Relaxed crystal structures

Ca6Al2O (C2/m), relaxed in r2SCAN+rVV10:
{"group": "C2/m", "cell": {"a": 11.789, "b": 7.093, "c": 7.163, "beta": 127.44}, "sites": [["Ca", "4i", 0.2464, 0, 0.2931], ["Ca", "8j", 0.0261, 0.2389, 0.789], ["Al", "4i", 0.2495, 0, 0.7465], ["O", "2a", 0, 0, 0]]}
